Relaxed crystal structures

LiCu3O2 (Ibam), relaxed in HSE06:
{"group": "Ibam", "cell": {"a": 5.634, "b": 9.09, "c": 5.258}, "sites": [["Li", "4a", 0, 0, 0.25], ["Cu", "4d", 0.5, 0, 0], ["Cu", "8e", 0.25, 0.25, 0.25], ["O", "8j", 0.2092, 0.1055, 0]]}

LiAg3O2 (Ibam), relaxed in HSE06:
{"group": "Ibam", "cell": {"a": 6.04, "b": 9.937, "c": 5.704}, "sites": [["Li", "4a", 0, 0, 0.25], ["Ag", "4d", 0.5, 0, 0], ["Ag", "8e", 0.25, 0.25, 0.25], ["O", "8j", 0.1851, 0.0966, 0]]}

LiAu3O2 (Ibam), relaxed in HSE06:
{"group": "Ibam", "cell": {"a": 6.157, "b": 9.775, "c": 5.837}, "sites": [["Li", "4a", 0, 0, 0.25], ["Au", "4d", 0.5, 0, 0], ["Au", "8e", 0.25, 0.25, 0.25], ["O", "8j", 0.1993, 0.1004, 0]]}

LiCu3O2 (Pccm), relaxed in HSE06:
{"group": "Pccm", "cell": {"a": 5.661, "b": 4.557, "c": 5.275}, "sites": [["Li", "2e", 0, 0, 0.25], ["Cu", "2d", 0.5, 0, 0], ["Cu", "4j", 0.2498, 0.5, 0.25], ["O", "4q", 0.2153, 0.2109, 0]]}

Cd3O2S (Cmc21), relaxed in HSE06:
{"group": "Cmc2_1", "cell": {"a": 11.435, "b": 6.538, "c": 6.041}, "sites": [["S", "4a", 0, 0.3176, 0], ["O", "8b", 0.1724, 0.8353, -0.0004], ["Cd", "8b", 0.1861, 0.8536, 0.3636], ["Cd", "4a", 0, 0.2973, 0.425]]}

Zn3O2Se (Cmc21), relaxed in HSE06:
{"group": "Cmc2_1", "cell": {"a": 10.543, "b": 5.999, "c": 5.63}, "sites": [["Se", "4a", 0, 0.3161, 0], ["O", "8b", 0.176, 0.8398, -0.0028], ["Zn", "8b", 0.1945, 0.8589, 0.3501], ["Zn", "4a", 0, 0.2732, 0.4357]]}

Cd3O2S (Cmcm), relaxed in HSE06:
{"group": "Cmcm", "cell": {"a": 11.93, "b": 6.965, "c": 5.213}, "sites": [["S", "4c", 0, 0.3273, 0.25], ["O", "8g", 0.1719, 0.8406, 0.25], ["Cd", "8g", 0.1853, 0.1496, 0.25], ["Cd", "4c", 0, 0.7123, 0.25]]}

Zn3O2S (Cmc21), relaxed in HSE06:
{"group": "Cmc2_1", "cell": {"a": 10.35, "b": 5.913, "c": 5.55}, "sites": [["S", "4a", 0, 0.3187, 0], ["O", "8b", 0.1736, 0.8376, -0.0023], ["Zn", "8b", 0.1875, 0.8534, 0.3561], ["Zn", "4a", 0, 0.2905, 0.4208]]}
